Relaxed crystal structures

K2CN2 (C2/m), relaxed in r2SCAN+rVV10:
{"group": "C2/m", "cell": {"a": 5.744, "b": 5.638, "c": 5.697, "beta": 108.26}, "sites": [["K", "4i", 0.3243, 0, 0.713], ["C", "2a", 0, 0, 0], ["N", "4i", 0.1622, 0, 0.2027]]}

KLaSi(CN2)4 (P21212), relaxed in r2SCAN+rVV10:
{"group": "P2_12_12", "cell": {"a": 7.444, "b": 9.569, "c": 6.846}, "sites": [["K", "2a", 0, 0, 0.0745], ["La", "2b", 0, 0.5, 0.7404], ["Si", "2b", 0, 0.5, 0.2469], ["C", "4c", 0.1689, 0.2696, 0.3654], ["C", "4c", 0.2151, 0.7, 0.124], ["N", "4c", 0.101, 0.3873, 0.4062], ["N", "4c", 0.1398, 0.5847, 0.0862], ["N", "4c", 0.2111, 0.3079, 0.8488], ["N", "4c", 0.2318, 0.1584, 0.3314]]}

NaTaN2 (Fd-3m), relaxed in r2SCAN+rVV10:
{"group": "Fd-3m", "origin": 2, "cell": {"a": 8.982}, "sites": [["Na", "16c", 0, 0, 0], ["Ta", "16d", 0.5, 0.5, 0.5], ["N", "32e", 0.2657, 0.2657, 0.2657]]}

MgBe2N2 (I4/mcm), relaxed in r2SCAN+rVV10:
{"group": "I4/mcm", "cell": {"a": 5.437, "c": 5.998}, "sites": [["Mg", "4a", 0, 0, 0.25], ["Be", "8h", 0.1251, 0.6251, 0], ["N", "8h", 0.3288, 0.8288, 0]]}
